Relaxed surfaces of BaMnO3 (P63/mmc)

Miller indices refer to the conventional cell with roughly a = 5.7 Å, c = 4.8 Å. A slab's termination, or an adsorbate's site, needn't be the most stable one. Unless it was free, the lattice is the bulk crystal's, which may come from another functional.

A (10-10) slab (4 Ba, 4 Mn and 12 O atoms), relaxed in r2SCAN:
20
Lattice="4.8044 0 0 0 5.7135 0 0 0 24.0431" pbc="T T F"
O 1.201 0 8.079
Ba 1.201 2.857 8.135
O 3.603 1.311 8.823
O 3.603 4.403 8.823
Mn 2.418 0 9.501
Mn 4.788 0 9.501
O 1.201 1.275 10.254
O 1.201 4.438 10.254
O 3.604 0 11.005
Ba 3.603 2.857 11.263
Ba 1.201 0 12.78
O 1.201 2.857 13.038
O 3.604 1.582 13.789
O 3.604 4.132 13.789
Mn 0.016 2.857 14.542
Mn 2.386 2.857 14.542
O 1.201 1.546 15.22
O 1.201 4.167 15.22
Ba 3.603 0 15.908
O 3.603 2.857 15.964

A (10-10) slab with H added as an adsorbate (8 Ba, 1 H, 8 Mn and 24 O atoms, net moment 1 μB), relaxed in r2SCAN with the first 20 atoms held:
41
Lattice="4.8044 5.7135 0 -4.8044 5.7135 0 0 0 24.0431" pbc="T T F"
O -3.603 5.713 6.829
O 1.201 5.713 6.829
Ba 1.201 2.857 6.885
Ba 1.201 8.57 6.885
O -1.201 4.403 7.573
O 3.603 4.403 7.573
O -1.201 7.024 7.573
O 3.603 7.024 7.573
Mn -2.386 5.713 8.251
Mn -0.016 5.713 8.251
Mn 2.418 5.713 8.251
Mn 4.788 5.713 8.251
O -3.603 4.438 9.004
O 1.201 4.438 9.004
O -3.603 6.989 9.004
O 1.201 6.989 9.004
O -1.201 5.713 9.755
O 3.604 5.713 9.755
Ba -1.202 2.857 10.013
Ba -1.202 8.57 10.013
Ba -3.547 5.678 11.53
Ba 1.216 5.752 11.518
O 1.181 8.542 11.782
O 1.279 2.761 11.851
O -1.351 4.257 12.445
O -1.188 1.6 12.52
O -1.212 9.827 12.537
O -1.184 7.284 12.601
Mn 0.016 2.937 13.238
Mn -2.39 2.915 13.259
Mn -2.35 8.589 13.334
Mn 0.052 8.567 13.32
O 1.192 9.898 13.949
O 1.272 4.177 14.009
O 1.236 7.275 13.989
O -3.388 7.158 14.36
Ba 3.526 5.74 14.629
O -1.186 2.935 14.699
Ba -1.049 5.677 14.682
O -1.143 8.634 14.758
H 1.304 1.948 15.177

A (10-10) slab (8 Ba, 8 Mn and 24 O atoms), relaxed in r2SCAN with the first 20 atoms held:
40
Lattice="4.8044 5.7135 0 -4.8044 5.7135 0 0 0 24.0431" pbc="T T F"
O -3.603 5.713 6.829
O 1.201 5.713 6.829
Ba 1.201 2.857 6.885
Ba 1.201 8.57 6.885
O -1.201 4.403 7.573
O 3.603 4.403 7.573
O -1.201 7.024 7.573
O 3.603 7.024 7.573
Mn -2.386 5.713 8.251
Mn -0.016 5.713 8.251
Mn 2.418 5.713 8.251
Mn 4.788 5.713 8.251
O -3.603 4.438 9.004
O 1.201 4.438 9.004
O -3.603 6.989 9.004
O 1.201 6.989 9.004
O -1.201 5.713 9.755
O 3.604 5.713 9.755
Ba -1.202 2.857 10.013
Ba -1.202 8.57 10.013
Ba -3.599 5.713 11.53
Ba 1.205 5.714 11.529
O 1.209 2.856 11.791
O 1.209 8.57 11.79
O -1.194 1.583 12.541
O -1.194 4.133 12.54
O -1.193 7.295 12.541
O -1.194 9.845 12.54
Mn 0.024 2.857 13.294
Mn 2.395 2.858 13.294
Mn 0.024 8.571 13.293
Mn 2.394 8.572 13.293
O 1.208 1.547 13.974
O 1.209 4.168 13.971
O 1.209 7.261 13.972
O 1.209 9.883 13.971
O -1.194 2.858 14.716
Ba -1.193 5.715 14.658
Ba 3.609 5.715 14.658
O -1.193 8.572 14.716

A (10-10) slab (8 Ba, 8 Mn and 24 O atoms), relaxed in HSE06+D4 with the first 20 atoms held:
40
Lattice="4.8044 5.7135 0 -4.8044 5.7135 0 0 0 24.0431" pbc="T T F"
O -3.603 5.713 6.829
O 1.201 5.713 6.829
Ba 1.201 2.857 6.885
Ba 1.201 8.57 6.885
O -1.201 4.403 7.573
O 3.603 4.403 7.573
O -1.201 7.024 7.573
O 3.603 7.024 7.573
Mn -2.386 5.713 8.251
Mn -0.016 5.713 8.251
Mn 2.418 5.713 8.251
Mn 4.788 5.713 8.251
O -3.603 4.438 9.004
O 1.201 4.438 9.004
O -3.603 6.989 9.004
O 1.201 6.989 9.004
O -1.201 5.713 9.755
O 3.604 5.713 9.755
Ba -1.202 2.857 10.013
Ba -1.202 8.57 10.013
Ba -3.604 5.713 11.503
Ba 1.201 5.713 11.503
O 1.201 2.857 11.762
O 1.201 8.57 11.762
O -1.201 1.592 12.506
O -1.201 4.122 12.506
O -1.201 7.305 12.506
O -1.201 9.835 12.506
Mn 0.015 2.857 13.251
Mn 2.388 2.857 13.251
Mn 0.015 8.57 13.251
Mn 2.388 8.57 13.251
O 1.201 1.557 13.919
O 1.201 4.156 13.919
O 1.201 7.271 13.919
O 1.201 9.87 13.919
Ba -1.202 5.713 14.597
Ba 3.603 5.713 14.597
O -1.201 2.857 14.662
O -1.201 8.57 14.662

A (10-10) slab with H added as an adsorbate (8 Ba, 1 H, 8 Mn and 24 O atoms, net moment 1 μB), relaxed in HSE06+D4 with the first 20 atoms held:
41
Lattice="4.8044 5.7135 0 -4.8044 5.7135 0 0 0 24.0431" pbc="T T F"
O -3.603 5.713 6.829
O 1.201 5.713 6.829
Ba 1.201 2.857 6.885
Ba 1.201 8.57 6.885
O -1.201 4.403 7.573
O 3.603 4.403 7.573
O -1.201 7.024 7.573
O 3.603 7.024 7.573
Mn -2.386 5.713 8.251
Mn -0.016 5.713 8.251
Mn 2.418 5.713 8.251
Mn 4.788 5.713 8.251
O -3.603 4.438 9.004
O 1.201 4.438 9.004
O -3.603 6.989 9.004
O 1.201 6.989 9.004
O -1.201 5.713 9.755
O 3.604 5.713 9.755
Ba -1.202 2.857 10.013
Ba -1.202 8.57 10.013
Ba -3.533 5.672 11.496
Ba 1.213 5.756 11.486
O 1.251 2.733 11.837
O 1.144 8.539 11.758
O -1.398 4.252 12.404
O -1.231 1.608 12.498
O -1.25 9.819 12.502
O -1.213 7.299 12.576
Mn -2.424 2.923 13.22
Mn -0.011 2.909 13.219
Mn -2.375 8.595 13.296
Mn 0.02 8.571 13.281
O 1.197 7.29 13.945
O 1.156 9.895 13.891
O 1.246 4.174 13.957
O -3.41 7.179 14.325
Ba -1.071 5.668 14.612
Ba 3.475 5.739 14.578
O -1.232 2.951 14.652
O -1.175 8.654 14.709
H 1.321 1.947 15.156
